Relaxed surfaces of In2PdRh (Fm-3m)

Miller indices refer to the conventional cell with roughly a = 6.5 Å. A slab's termination, or an adsorbate's site, needn't be the most stable one. Unless it was free, the lattice is the bulk crystal's, which may come from another functional.

A (110) slab (14 In, 7 Pd and 7 Rh atoms), relaxed in r2SCAN:
28
Lattice="4.5763 0 0 0 6.4719 0 0 0 28.069" pbc="T T F"
In 2.288 1.588 7.01
In 2.288 4.884 7.01
Rh 0 0 7.344
Pd 0 3.236 7.278
Pd 2.288 0 9.489
In 0 1.623 9.456
Rh 2.288 3.236 9.519
In 0 4.849 9.456
Rh 0 0 11.732
Pd 0 3.236 11.717
In 2.288 1.619 11.754
In 2.288 4.853 11.754
Pd 2.288 0 14.035
In 0 1.622 14.035
Rh 2.288 3.236 14.035
In 0 4.85 14.035
Rh 0 0 16.337
In 2.288 1.619 16.315
In 2.288 4.853 16.315
Pd 0 3.236 16.352
Rh 2.288 3.236 18.55
Pd 2.288 0 18.58
In 0 1.623 18.613
In 0 4.849 18.613
Rh 0 0 20.725
Pd 0 3.236 20.791
In 2.288 1.588 21.059
In 2.288 4.884 21.059

A (331) slab (28 In, 14 Pd and 14 Rh atoms), relaxed in r2SCAN:
56
Lattice="9.1527 0 0 2.2882 9.9739 0 0 0 24.7333" pbc="T T F"
Pd 4.575 2.899 7.508
In 2.269 1.515 7.553
In 6.88 1.518 7.553
In 4.577 8.397 8.126
In 9.15 8.397 8.118
Rh 6.864 9.943 8.182
Rh 2.288 9.956 8.174
In 9.15 5.226 8.82
In 4.575 5.274 8.764
Pd 2.268 6.881 8.751
Pd 6.878 6.895 8.76
Rh 2.301 3.731 9.431
Rh 6.849 3.747 9.434
In 9.148 2.202 9.611
In 4.577 2.063 9.926
Pd 2.251 0.519 10.254
Pd 6.898 0.516 10.253
In 2.287 8.897 10.584
In 6.862 8.903 10.588
Rh 4.575 7.338 10.929
Rh 9.152 7.344 10.945
In 2.286 5.783 11.221
In 6.865 5.799 11.234
Pd 9.15 4.229 11.548
Pd 4.577 4.284 11.579
In 2.285 2.666 11.958
In 6.867 2.663 11.954
Rh 9.152 1.098 12.299
Rh 4.577 1.002 12.434
In 4.579 9.408 12.776
In 9.15 9.41 12.78
Pd 2.288 7.79 13.154
Pd 6.867 7.845 13.185
In 4.579 6.29 13.512
In 9.152 6.275 13.499
Rh 2.29 4.736 13.804
Rh 6.865 4.73 13.788
In 4.578 3.177 14.149
In 9.155 3.171 14.145
Pd 2.325 1.581 14.48
Pd 6.831 1.584 14.481
In 9.152 0.037 14.808
In 6.869 9.871 15.122
Rh 4.563 8.343 15.302
Rh 9.168 8.327 15.299
In 6.868 6.848 15.913
Pd 4.596 5.193 15.982
Pd 9.139 5.178 15.973
In 2.29 6.8 15.969
Rh 4.576 2.118 16.56
Rh 9.153 2.13 16.552
In 2.287 3.677 16.608
In 6.867 3.677 16.615
In 2.307 0.585 17.18
In 6.849 0.582 17.18
Pd 2.29 9.174 17.226

A (111) slab (16 In, 8 Pd and 8 Rh atoms), relaxed in r2SCAN:
32
Lattice="4.5763 0 0 0 7.9265 0 0 0 29.2863" pbc="T T F"
Pd 0 2.669 7.537
In 2.288 1.291 7.959
In 0 5.319 8.039
Rh 0 0.024 9.11
Rh 2.288 3.963 9.118
In 2.288 6.615 9.775
In 0 2.652 10.092
Pd 2.288 1.278 10.92
Pd 0 5.338 10.893
In 2.288 3.982 11.828
In 0 7.919 11.857
Rh 2.288 6.597 12.736
Rh 0 2.649 12.808
In 2.288 1.309 13.705
In 0 5.296 13.727
Pd 2.288 3.959 14.607
Pd 0 0.004 14.679
In 0 2.654 15.581
In 2.288 6.594 15.559
Rh 2.288 1.314 16.478
Rh 0 5.293 16.55
In 2.288 3.971 17.43
In 0 7.908 17.459
Pd 0 2.685 18.367
Pd 2.288 6.552 18.393
In 2.288 1.311 19.195
In 0 5.275 19.512
Rh 0 0.001 20.168
Rh 2.288 3.94 20.176
In 2.288 6.571 21.247
In 0 2.672 21.327
Pd 2.288 1.294 21.749

A (211) slab (16 In, 8 Pd and 8 Rh atoms), relaxed in r2SCAN:
32
Lattice="4.5763 0 0 0 11.2097 0 0 0 23.5875" pbc="T T F"
In 2.288 2.761 7.161
In 2.288 8.416 7.171
Pd 2.288 5.676 7.382
Rh 2.288 0.075 7.48
In 0 4.712 8.307
In 0 10.294 8.287
Pd 0 1.894 8.504
Rh 0 7.506 8.526
Rh 2.288 3.781 9.815
Pd 2.288 9.387 9.833
In 2.288 0.973 9.924
In 2.288 6.58 9.869
In 0 2.803 11.1
Pd 0 5.548 11.07
In 0 8.416 11.083
Rh 0 11.172 11.151
Rh 2.288 7.511 12.437
Pd 2.288 1.925 12.518
In 2.288 4.671 12.488
In 2.288 10.267 12.504
In 0 0.893 13.718
In 0 6.5 13.664
Rh 0 3.692 13.772
Pd 0 9.295 13.755
Pd 2.288 5.579 15.084
Rh 2.288 11.177 15.062
In 2.288 2.761 15.28
In 2.288 8.389 15.3
Rh 0 7.398 16.107
Pd 0 1.798 16.205
In 0 4.712 16.426
In 0 10.267 16.417
